Relaxed surfaces of Ge2Li6Zn (P3m1)

Miller indices refer to the conventional cell with roughly a = 4.4 Å, c = 8.3 Å. A slab's termination, or an adsorbate's site, needn't be the most stable one. Unless it was free, the lattice is the bulk crystal's, which may come from another functional.

A (0001) slab (4 Ge, 12 Li and 2 Zn atoms), relaxed in r2SCAN with the first 6 atoms held:
18
Lattice="4.3897 0 0 -2.1949 3.8016 0 0 0 28.5338" pbc="T T F"
Ge 0 2.534 12.235
Li 2.195 1.267 13.05
Li 0 0 13.643
Li 0 2.534 14.89
Li 2.195 1.267 16.003
Ge 0 0 16.374
Li 0 2.534 7.118
Li 2.195 1.267 8.163
Ge 0 0 8.487
Zn 0 2.534 9.663
Li 2.195 1.267 10.693
Li 0 0 11.184
Zn 0 2.534 17.5
Li 2.195 1.267 18.578
Li 0 0 18.968
Ge 0 2.534 20.144
Li 2.195 1.267 20.917
Li 0 0 21.301

A (01-13) slab (10 Ge, 30 Li and 5 Zn atoms), relaxed in r2SCAN with the first 9 atoms held:
45
Lattice="4.3897 0 0 -2.1949 13.8512 0 0 0 23.1944" pbc="T T F"
Li 0 12.384 11.345
Li 0 3.104 11.411
Zn 2.195 1.472 11.546
Li 2.195 10.709 11.542
Ge 0 6.072 11.571
Li 2.195 7.577 11.62
Li 2.195 4.43 11.72
Li 0 8.958 11.85
Ge 2.195 13.637 11.759
Li 0 13.442 5.742
Li 0 6.958 6.159
Li 2.195 10.439 6.441
Ge 2.195 13.267 7.137
Li 2.195 4.843 7.29
Li -0.001 2.15 7.383
Ge 2.195 7.537 7.421
Zn 0 9.083 7.539
Li 0 11.816 7.738
Li 2.195 0.492 8.27
Li 2.195 9.417 9.113
Ge 2.195 2.937 9.259
Li 0 4.398 9.317
Li 0 7.477 9.418
Zn 2.195 12.226 9.444
Li 0 1.18 9.644
Li 2.195 5.829 9.755
Ge 0 10.416 9.82
Zn 0 4.553 13.56
Li -0.001 13.807 13.57
Li -0.001 1.623 13.65
Li -0.001 7.469 13.782
Ge 2.194 9.233 13.821
Li 0 10.743 13.919
Ge 2.195 3.017 13.961
Li 2.194 5.742 14.028
Li 2.194 12.4 14.187
Zn 2.195 7.587 15.659
Li 2.194 1.161 15.906
Li 0 3.634 15.863
Li -0.001 9.063 15.87
Ge -0.001 12.419 15.888
Ge 0 6.232 16.055
Li 2.194 10.767 16.065
Li 2.194 13.218 17.024
Li 2.195 5.556 17.288
